Relaxed crystal structures

LaCu4Al8 (I4/mmm), relaxed in r2SCAN:
{"group": "I4/mmm", "cell": {"a": 8.861, "c": 5.126}, "sites": [["La", "2a", 0, 0, 0], ["Cu", "8f", 0.25, 0.25, 0.25], ["Al", "8i", 0.3499, 0, 0], ["Al", "8j", 0.2764, 0.5, 0]]}

NbCu4Al8H (I4mm), no spin, relaxed in r2SCAN:
{"group": "I4mm", "cell": {"a": 8.622, "c": 5.016}, "sites": [["Nb", "2a", 0, 0, 0], ["Cu", "8c", 0.2503, 0.2503, 0.2685], ["Al", "8d", 0.3425, 0, 0.0223], ["Al", "8d", 0.221, 0, 0.5209], ["H", "2a", 0, 0, 0.3703]]}

ZrBe4Al8H (I4/mmm), no spin, relaxed in r2SCAN:
{"group": "I4/mmm", "cell": {"a": 8.778, "c": 4.761}, "sites": [["Zr", "2a", 0, 0, 0], ["Be", "8f", 0.25, 0.25, 0.25], ["Al", "8i", 0.3479, 0, 0], ["Al", "8j", 0.2769, 0.5, 0], ["H", "2b", 0, 0, 0.5]]}
